Relaxed crystal structures

CoFeF6 (Imma), relaxed in r2SCAN+U:
{"group": "Imma", "cell": {"a": 7.224, "b": 7.333, "c": 10.179}, "sites": [["Fe", "4a", 0, 0, 0], ["Co", "4c", 0.25, 0.25, 0.25], ["F", "4e", 0, 0.25, 0.9376], ["F", "4e", 0, 0.25, 0.3164], ["F", "16j", 0.1873, 0.0641, 0.1271]]}

FeF3 (P21), relaxed in r2SCAN+U:
{"group": "P2_1", "cell": {"a": 5.001, "b": 5.034, "c": 8.085, "beta": 105.38}, "sites": [["Fe", "2a", 0.7538, 0, 0.0009], ["Fe", "2a", 0.2172, 0.753, 0.4218], ["F", "2a", 0.05, 0.8275, 0.9364], ["F", "2a", 0.4528, 0.1762, 0.0579], ["F", "2a", 0.9187, 0.8875, 0.2345], ["F", "2a", 0.6358, 0.1147, 0.7628], ["F", "2a", 0.5247, 0.554, 0.5681], ["F", "2a", 0.0332, 0.9529, 0.5662]]}

CoFeF6 (P21), relaxed in r2SCAN+U:
{"group": "P2_1", "cell": {"a": 4.992, "b": 5.024, "c": 7.952, "beta": 106.16}, "sites": [["Fe", "2a", 0.7535, 0, -0.0008], ["Co", "2a", 0.2194, 0.7513, 0.4285], ["F", "2a", 0.049, 0.8272, 0.9345], ["F", "2a", 0.454, 0.1752, 0.0589], ["F", "2a", 0.9256, 0.8864, 0.2386], ["F", "2a", 0.6313, 0.1158, 0.7578], ["F", "2a", 0.5192, 0.5614, 0.5701], ["F", "2a", 0.0381, 0.946, 0.5678]]}

KCoFeF7 (Imma), relaxed in r2SCAN+U:
{"group": "Imma", "cell": {"a": 7.494, "b": 10.164, "c": 8.028}, "sites": [["K", "4b", 0, 0, 0.5], ["Fe", "4a", 0, 0, 0], ["Co", "4c", 0.25, 0.25, 0.25], ["F", "4e", 0, 0.25, 0.331], ["F", "8h", 0, 0.0829, 0.7992], ["F", "16j", 0.1917, 0.121, 0.0882]]}

FeF3 (Pmmm), relaxed in r2SCAN+U:
{"group": "Pmmm", "cell": {"a": 7.505, "b": 10.228, "c": 3.857}, "sites": [["Fe", "1a", 0, 0, 0], ["Fe", "4y", 0.2503, 0.3158, 0], ["F", "4y", 0.1838, 0.1329, 0], ["F", "2m", 0, 0.3593, 0], ["F", "2o", 0.5, 0.2719, 0], ["F", "2k", 0.3065, 0.5, 0], ["F", "1c", 0, 0, 0.5], ["F", "4z", 0.2503, 0.316, 0.5]]}

Co3Fe2F15 (P-1), relaxed in r2SCAN+U:
{"group": "P-1", "cell": {"a": 3.821, "b": 7.433, "c": 10.139, "alpha": 89.62, "beta": 89.57, "gamma": 89.23}, "sites": [["Co", "1a", 0, 0, 0], ["Co", "2i", 0.0019, 0.2495, 0.3129], ["Fe", "2i", 0.0078, 0.7489, 0.3172], ["F", "1d", 0.5, 0, 0], ["F", "2i", 0.0018, 0.8118, 0.8707], ["F", "2i", 0.0062, 0.9968, 0.6406], ["F", "2i", 0.0087, 0.6924, 0.5013], ["F", "2i", 0.0138, 0.4973, 0.2705], ["F", "2i", 0.0155, 0.8185, 0.1332], ["F", "2i", 0.4921, 0.2506, 0.6844], ["F", "2i", 0.4991, 0.7505, 0.6854]]}

Co3Fe2F15 (P1), relaxed in r2SCAN+U:
{"group": "P1", "cell": {"a": 5.382, "b": 5.407, "c": 11.401, "alpha": 90.33, "beta": 103.47, "gamma": 119.78}, "sites": [["Co", "1a", 0, 0, 0], ["Co", "1a", 0.2032, 0.6036, 0.8036], ["Co", "1a", 0.6015, 0.8038, 0.4032], ["Fe", "1a", 0.402, 0.2043, 0.6038], ["Fe", "1a", 0.7953, 0.4009, 0.2015], ["F", "1a", 0.0157, 0.0068, 0.4926], ["F", "1a", 0.1359, 0.303, 0.9019], ["F", "1a", 0.1481, 0.8035, 0.9157], ["F", "1a", 0.1898, 0.6013, 0.3064], ["F", "1a", 0.2748, 0.9092, 0.7046], ["F", "1a", 0.2756, 0.417, 0.6901], ["F", "1a", 0.3749, 0.194, 0.1089], ["F", "1a", 0.5222, 0.9898, 0.5141], ["F", "1a", 0.528, 0.498, 0.5021], ["F", "1a", 0.6332, 0.8046, 0.888], ["F", "1a", 0.6832, 0.1114, 0.3056], ["F", "1a", 0.6855, 0.6158, 0.2964], ["F", "1a", 0.7868, 0.4031, 0.7177], ["F", "1a", 0.8722, 0.1912, 0.0944], ["F", "1a", 0.8776, 0.6917, 0.0979]]}

Co3Fe2F15 (P-1), relaxed in r2SCAN+U:
{"group": "P-1", "cell": {"a": 5.376, "b": 5.394, "c": 11.37, "alpha": 90.32, "beta": 103.56, "gamma": 119.56}, "sites": [["Co", "1a", 0, 0, 0], ["Co", "2i", 0.2044, 0.6027, 0.8042], ["Fe", "2i", 0.4002, 0.2026, 0.6031], ["F", "1b", 0, 0, 0.5], ["F", "1f", 0.5, 0, 0.5], ["F", "1h", 0.5, 0.5, 0.5], ["F", "2i", 0.1402, 0.2918, 0.8974], ["F", "2i", 0.1412, 0.7865, 0.9211], ["F", "2i", 0.2095, 0.5942, 0.2871], ["F", "2i", 0.2809, 0.4226, 0.6902], ["F", "2i", 0.2828, 0.9154, 0.7084], ["F", "2i", 0.3666, 0.1961, 0.1126]]}
